Relaxed surfaces of Sr2GaNbO6 (I4/m)

Miller indices refer to the conventional cell with roughly a = 5.6 Å, c = 8.0 Å. A slab's termination, or an adsorbate's site, needn't be the most stable one. Unless it was free, the lattice is the bulk crystal's, which may come from another functional.

A (001) slab (3 Ga, 3 Nb, 18 O and 6 Sr atoms), relaxed in r2SCAN with the first 10 atoms held:
30
Lattice="5.5619 0 0 0 5.5619 0 0 0 25.3102" pbc="T T F"
Nb 0 0 11.664
O 4.015 1.236 11.664
O 1.236 1.547 11.664
Ga 2.781 2.781 11.664
O 4.326 4.015 11.664
O 1.547 4.326 11.664
O 0 0 13.645
Sr 2.781 0 13.646
Sr 0 2.781 13.646
O 2.781 2.781 13.646
O 1.404 1.385 7.697
O 4.177 1.404 7.697
O 1.385 4.157 7.697
O 4.157 4.177 7.697
Ga 0 0 7.779
Nb 2.781 2.781 7.783
Sr 2.781 0 9.569
Sr 0 2.781 9.569
O 0 0 9.687
O 2.781 2.781 9.663
O 1.547 1.238 15.63
O 4.324 1.547 15.63
Nb 2.781 2.781 15.64
O 1.238 4.015 15.63
O 4.015 4.324 15.63
Ga 0 0 15.715
Sr 2.781 0 17.459
Sr 0 2.781 17.459
O 2.781 2.781 17.621
O 0 0 17.655

A (103) slab (5 Ga, 5 Nb, 30 O and 10 Sr atoms), relaxed in r2SCAN with the first 16 atoms held:
50
Lattice="5.5619 0 0 -2.7809 9.2366 0 0 0 27.2679" pbc="T T F"
Nb 2.781 5.914 11.877
O -1.234 4.798 12.407
Sr 0 0.04 12.474
O 2.781 0.04 12.474
O 1.545 4.517 12.541
Ga 0 3.402 13.07
O 4.016 2.288 13.6
O 1.234 2.006 13.734
Sr 0 6.765 13.667
O 2.781 6.764 13.667
Nb 2.781 0.89 14.264
O 1.547 9.011 14.794
O 0 4.253 14.861
Sr 2.781 4.253 14.861
O -1.236 8.73 14.928
Ga 2.781 7.615 15.457
O 2.97 5.497 7.408
O 0.084 0.574 7.833
Sr 2.81 0.564 7.905
Ga 2.738 4.092 8.397
O 3.921 2.703 8.827
O 1.178 3.139 8.781
Sr 2.83 7.423 8.754
O 0.005 7.584 8.899
Nb 0.011 1.649 9.385
Sr -0.02 5.124 10.017
O 1.575 0.662 10.093
O 2.797 5.013 10.135
O 4.312 0.349 10.212
Ga 0.01 8.377 10.616
Sr 2.807 2.532 11.238
O -1.566 7.318 11.245
O -0.042 2.583 11.276
O 1.214 7.006 11.404
Sr -0.017 1.869 15.876
O 2.76 1.706 16.111
O 1.282 6.511 16.057
O -1.545 6.277 16.201
Nb -0.002 5.114 16.817
Sr -0.007 8.41 17.098
O 1.598 4.03 17.33
O 2.767 8.572 17.309
O 4.273 3.732 17.415
Ga 2.778 2.568 17.766
Sr 2.78 6.122 18.431
O 0.001 6.178 18.368
O 1.313 1.564 18.555
O 3.855 1.197 18.686
Nb -0.059 0.359 18.897
O 2.867 8.214 20.029

A (110) slab (3 Ga, 3 Nb, 18 O and 6 Sr atoms), relaxed in r2SCAN with the first 10 atoms held:
30
Lattice="5.5839 0 0 -0.0439 5.5837 0 0 0 25.4535" pbc="T T F"
Sr 2.792 0 11.634
Sr -0.022 2.792 11.634
O 2.925 2.948 11.633
O 5.385 5.427 11.635
O 1.384 1.395 13.38
Ga 0 0 13.6
O 4.177 1.396 13.6
Nb 2.77 2.792 13.6
O 1.363 4.187 13.6
O 4.156 4.189 13.821
O 0.137 0.138 7.689
O 2.621 2.641 7.659
Sr 2.752 0.094 7.871
Sr 0.072 2.752 7.871
O 4.159 4.192 9.46
Ga 2.78 2.802 9.583
O 4.188 1.401 9.668
O 1.368 4.198 9.668
Nb 5.532 5.576 9.651
O 1.386 1.397 9.852
O 0.139 0.14 15.59
O 2.623 2.644 15.567
Sr 5.557 2.822 15.681
Sr 2.778 5.579 15.681
O 4.159 4.192 17.422
Nb 0.04 0.041 17.463
O 4.186 1.386 17.523
Ga 2.769 2.791 17.46
O 1.353 4.196 17.523
O 1.384 1.395 17.715

A (121) slab (5 Ga, 5 Nb, 30 O and 10 Sr atoms), relaxed in r2SCAN with the first 20 atoms held:
50
Lattice="5.5839 0 0 2.726 9.2529 0 0 0 27.1348" pbc="T T F"
Ga 2.77 4.199 11.654
O 4.177 2.935 12.248
Sr 2.748 7.562 12.247
O 5.385 7.421 12.315
O 1.386 3.03 12.447
Nb 5.584 1.672 12.841
O 4.198 0.314 13.235
O 1.407 0.408 13.434
Sr 5.562 5.035 13.434
O 2.925 5.176 13.367
Ga 5.54 8.397 14.027
Sr 2.792 2.507 14.621
O 6.947 7.134 14.621
O 5.429 2.366 14.688
O 4.156 7.228 14.82
Nb 2.77 5.87 15.214
O 1.384 4.512 15.608
O 2.969 0.121 15.74
O 4.177 4.607 15.807
Sr 2.748 9.233 15.807
O 2.815 3.652 7.164
Nb 2.734 2.208 8.231
O 1.276 1.055 8.262
O 4.31 1.309 8.626
Sr 2.698 5.716 8.701
O 5.727 5.727 8.727
Ga 0.03 0.036 9.358
O 4.028 7.892 9.747
O 2.544 3.136 9.864
O 6.927 8.073 9.913
Sr 5.545 3.418 10.031
Nb 5.529 6.707 10.313
O 4.107 5.316 10.794
O 5.797 0.992 10.947
O 6.95 5.443 11.033
Sr 2.788 0.696 11.238
Ga 5.59 3.377 16.48
O 1.315 1.93 16.91
O 2.548 6.643 16.995
O 4.154 2.175 17.089
Sr 5.551 6.598 17.093
Nb 2.819 0.872 17.692
O 4.275 8.634 18.069
O 5.74 4.214 18.173
O 7.115 8.98 18.318
Sr 2.768 4.319 18.354
Ga 2.795 7.643 18.664
Sr 5.631 1.936 19.155
O 2.579 1.872 19.276
O 2.963 6.256 19.694

A (112) slab (4 Ga, 4 Nb, 24 O and 8 Sr atoms), relaxed in r2SCAN with the first 16 atoms held:
40
Lattice="5.5839 0 0 0 7.8657 0 0 0 26.569" pbc="T T F"
O 0.155 1.965 11.732
Ga 0 0 11.889
Sr 2.792 1.966 11.889
Nb 0 3.933 11.889
Sr 2.792 5.899 11.889
O 5.429 5.9 12.045
O 1.407 0 13.285
O 4.2 0.22 13.284
O 4.198 3.713 13.285
O 1.407 3.933 13.284
O 2.969 5.898 14.524
Nb 2.814 0 14.68
Sr 0.022 1.966 14.68
Ga 2.814 3.933 14.68
Sr 0.022 5.899 14.68
O 2.659 1.968 14.837
O 4.213 0.17 7.797
O 1.29 7.806 7.826
O 2.956 5.705 8.816
Nb 2.774 7.807 8.849
Sr 0.006 1.697 9.123
O 2.603 2.137 9.063
Sr 5.54 6.147 9.086
Ga 2.749 3.945 9.324
O 1.242 4.199 10.37
O 4.149 3.902 10.524
O 1.408 7.682 10.525
O 4.165 7.859 10.51
O 4.249 0.031 16.045
O 1.405 4.116 16.044
O 4.232 3.94 16.059
O 1.572 7.6 16.199
Ga 0.065 7.854 17.245
Sr 2.808 2.236 17.446
O 0.211 1.796 17.506
Sr 2.857 5.651 17.483
Nb 0.04 3.991 17.72
O 5.442 6.094 17.753
O 1.524 3.993 18.743
O 4.185 3.763 18.772
